Relaxed structures: Fm-3m Pt(100) on P-3m1 CaI2(0001)

16 cells of Pt(100) on 7 of CaI2(0001), with [010] along [1-100]; the film is strained by −0.6% and −1.6% in the plane and +1.8% along its normal. The learned potential PET-MAD placed the film on the substrate, for up to three pairs of terminations. DFT then relaxed up to 6 Å on each side of the interface, with the rest of the substrate held and the rest of the film rigid, and the same atoms of each slab alone.

The interface (Ca21I42Pt96), relaxed in r2SCAN+rVV10:
159
Lattice="0 7.7468 0 -15.6542 -3.8734 0 0 0 43.2" pbc="T T F"
I -13.42 -2.585 6.635
I -11.184 1.289 6.635
I -6.711 1.289 6.635
I -2.238 1.289 6.635
I -8.947 5.162 6.635
I -4.475 5.162 6.635
I -0.002 5.162 6.635
Ca -13.421 -0.005 8.401
Ca -8.949 -0.005 8.401
Ca -4.476 -0.005 8.401
Ca -11.185 3.868 8.401
Ca -6.713 3.868 8.401
Ca -2.24 3.868 8.401
Ca -0.004 7.742 8.401
I -11.182 -1.291 10.178
I -6.71 -1.291 10.178
I -13.419 2.583 10.178
I -8.946 2.583 10.178
I -4.473 2.583 10.178
I -0.001 2.583 10.178
I -2.237 6.456 10.178
I -13.418 -2.582 13.643
I -11.182 1.291 13.643
I -6.709 1.291 13.643
I -2.236 1.291 13.643
I -8.945 5.165 13.643
I -4.473 5.165 13.643
I 0 5.165 13.643
Ca -13.418 0 15.422
Ca -8.945 0 15.422
Ca -4.473 0 15.422
Ca 0 0 15.422
Ca -11.182 3.873 15.422
Ca -6.709 3.873 15.422
Ca -2.236 3.873 15.422
I -11.182 -1.291 17.201
I -6.709 -1.291 17.201
I -13.418 2.582 17.201
I -8.945 2.582 17.201
I -4.473 2.582 17.201
I 0 2.582 17.201
I -2.236 6.456 17.201
I -6.618 1.371 20.387
I -4.583 5.236 20.387
I -15.64 1.235 20.645
I -11.217 1.233 20.641
I -2.062 1.088 20.686
I -9.14 4.969 20.693
I -13.429 -3.303 21.881
Ca -8.844 -0.047 21.946
Ca -2.357 3.817 21.945
Ca -13.427 -0.328 22.017
Ca -4.483 0.05 22.154
Ca -6.719 3.931 22.163
I -6.774 -1.293 23.999
I -4.427 2.564 23.992
I -8.521 2.392 24.094
I -2.695 6.253 24.099
I -10.806 -0.885 24.169
I -0.385 2.979 24.154
Ca -15.524 3.866 24.328
Ca -11.347 3.877 24.329
I -13.427 1.606 24.363
Pt -15.374 -1.733 26.595
Pt -11.52 -1.728 26.597
Pt -7.596 -1.677 26.59
Pt -7.541 2.224 26.584
Pt -3.635 2.208 26.585
Pt -3.69 6.094 26.582
Pt -13.448 0.28 26.678
Pt -9.523 0.31 26.744
Pt -5.6 0.299 26.742
Pt -13.442 4.125 26.672
Pt -5.63 4.17 26.745
Pt -1.699 0.28 26.759
Pt -11.451 2.25 26.777
Pt -15.435 2.252 26.783
Pt -9.539 4.156 26.761
Pt -1.704 4.183 26.756
Pt -13.44 -1.603 28.616
Pt -5.652 2.229 28.639
Pt -5.577 6.103 28.637
Pt -15.392 -3.527 28.687
Pt -9.493 -1.638 28.654
Pt -15.4 0.268 28.692
Pt -11.484 0.269 28.691
Pt -7.57 0.284 28.657
Pt -3.669 0.307 28.665
Pt -13.442 2.236 28.702
Pt -9.518 2.223 28.702
Pt -1.739 2.233 28.655
Pt -11.491 4.217 28.689
Pt -7.562 4.182 28.666
Pt -3.662 4.155 28.657
Pt -1.714 6.098 28.707
Pt -9.52 0.289 30.647
Pt -5.624 0.299 30.622
Pt -1.719 0.309 30.638
Pt -13.442 4.2 30.64
Pt -9.51 4.182 30.64
Pt -5.607 4.172 30.624
Pt -1.708 4.161 30.648
Pt -15.407 -1.64 30.657
Pt -11.475 -1.639 30.656
Pt -7.543 -1.637 30.661
Pt -13.442 0.296 30.654
Pt -7.572 2.238 30.661
Pt -3.687 2.233 30.664
Pt -15.396 2.254 30.662
Pt -11.488 2.253 30.663
Pt -3.658 6.111 30.661
Pt -15.398 -3.571 32.631
Pt -13.442 -1.634 32.631
Pt -9.528 -1.634 32.631
Pt -15.398 0.303 32.631
Pt -11.485 0.303 32.631
Pt -7.571 0.303 32.631
Pt -3.658 0.303 32.631
Pt -13.442 2.239 32.631
Pt -9.528 2.24 32.631
Pt -5.615 2.239 32.631
Pt -1.701 2.24 32.631
Pt -11.485 4.176 32.631
Pt -7.571 4.176 32.631
Pt -3.658 4.176 32.631
Pt -5.615 6.113 32.631
Pt -1.701 6.113 32.631
Pt -15.399 -1.634 34.624
Pt -11.486 -1.635 34.624
Pt -7.572 -1.635 34.624
Pt -13.443 0.302 34.624
Pt -9.529 0.302 34.624
Pt -5.615 0.302 34.624
Pt -1.702 0.302 34.624
Pt -15.399 2.239 34.624
Pt -11.486 2.239 34.624
Pt -7.572 2.239 34.624
Pt -3.659 2.239 34.624
Pt -13.443 4.176 34.624
Pt -9.529 4.176 34.624
Pt -5.615 4.176 34.624
Pt -1.702 4.176 34.624
Pt -3.659 6.112 34.624
Pt -15.4 -3.571 36.568
Pt -13.444 -1.634 36.568
Pt -9.53 -1.634 36.568
Pt -15.4 0.302 36.568
Pt -11.487 0.303 36.568
Pt -7.573 0.302 36.568
Pt -3.66 0.302 36.568
Pt -13.444 2.239 36.568
Pt -9.53 2.239 36.568
Pt -5.617 2.239 36.568
Pt -1.703 2.239 36.568
Pt -11.487 4.176 36.568
Pt -7.573 4.176 36.568
Pt -3.66 4.176 36.568
Pt -5.617 6.113 36.568
Pt -1.703 6.113 36.568

The strained slab of Fm-3m Pt(100) alone (Pt96), relaxed in r2SCAN+rVV10:
96
Lattice="0 7.7468 0 -15.6542 -3.8734 0 0 0 23.04" pbc="T T F"
Pt -15.397 -1.642 6.607
Pt -11.483 -1.642 6.607
Pt -7.57 -1.642 6.607
Pt -13.44 0.294 6.607
Pt -9.526 0.294 6.607
Pt -5.613 0.294 6.607
Pt -1.699 0.294 6.607
Pt -15.397 2.231 6.607
Pt -11.483 2.231 6.607
Pt -7.569 2.231 6.607
Pt -3.656 2.231 6.607
Pt -13.44 4.168 6.607
Pt -9.526 4.168 6.607
Pt -5.613 4.168 6.607
Pt -1.699 4.168 6.607
Pt -3.656 6.104 6.607
Pt -15.396 -3.579 8.548
Pt -13.439 -1.642 8.548
Pt -9.526 -1.642 8.548
Pt -15.396 0.294 8.547
Pt -11.483 0.294 8.547
Pt -7.569 0.294 8.547
Pt -3.656 0.294 8.547
Pt -13.44 2.231 8.547
Pt -9.526 2.231 8.547
Pt -5.612 2.231 8.548
Pt -1.699 2.231 8.548
Pt -11.483 4.168 8.548
Pt -7.569 4.168 8.548
Pt -3.656 4.168 8.548
Pt -5.612 6.104 8.548
Pt -1.699 6.104 8.547
Pt -15.396 -1.642 10.524
Pt -11.482 -1.642 10.524
Pt -7.569 -1.642 10.524
Pt -13.439 0.295 10.524
Pt -9.525 0.294 10.524
Pt -5.612 0.294 10.524
Pt -1.698 0.294 10.524
Pt -15.396 2.231 10.524
Pt -11.482 2.231 10.524
Pt -7.569 2.231 10.524
Pt -3.655 2.231 10.524
Pt -13.439 4.168 10.524
Pt -9.525 4.168 10.524
Pt -5.612 4.168 10.524
Pt -1.698 4.168 10.524
Pt -3.655 6.104 10.524
Pt -15.395 -3.579 12.513
Pt -13.438 -1.642 12.513
Pt -9.525 -1.642 12.513
Pt -15.395 0.295 12.513
Pt -11.481 0.295 12.513
Pt -7.568 0.295 12.513
Pt -3.654 0.295 12.513
Pt -13.438 2.231 12.513
Pt -9.525 2.231 12.513
Pt -5.611 2.231 12.513
Pt -1.698 2.231 12.513
Pt -11.481 4.168 12.513
Pt -7.568 4.168 12.513
Pt -3.654 4.168 12.513
Pt -5.611 6.105 12.513
Pt -1.698 6.105 12.513
Pt -15.396 -1.643 14.506
Pt -11.482 -1.643 14.506
Pt -7.569 -1.643 14.506
Pt -13.439 0.294 14.506
Pt -9.525 0.294 14.506
Pt -5.612 0.294 14.506
Pt -1.698 0.294 14.506
Pt -15.396 2.231 14.506
Pt -11.482 2.231 14.506
Pt -7.569 2.231 14.506
Pt -3.655 2.231 14.506
Pt -13.439 4.167 14.506
Pt -9.525 4.167 14.506
Pt -5.612 4.167 14.506
Pt -1.698 4.167 14.506
Pt -3.655 6.104 14.506
Pt -15.397 -3.579 16.45
Pt -13.44 -1.642 16.45
Pt -9.527 -1.642 16.45
Pt -15.397 0.294 16.45
Pt -11.483 0.294 16.45
Pt -7.57 0.294 16.45
Pt -3.656 0.294 16.45
Pt -13.44 2.231 16.45
Pt -9.527 2.231 16.45
Pt -5.613 2.231 16.45
Pt -1.7 2.231 16.45
Pt -11.483 4.168 16.45
Pt -7.57 4.168 16.45
Pt -3.656 4.168 16.45
Pt -5.613 6.104 16.45
Pt -1.7 6.104 16.45
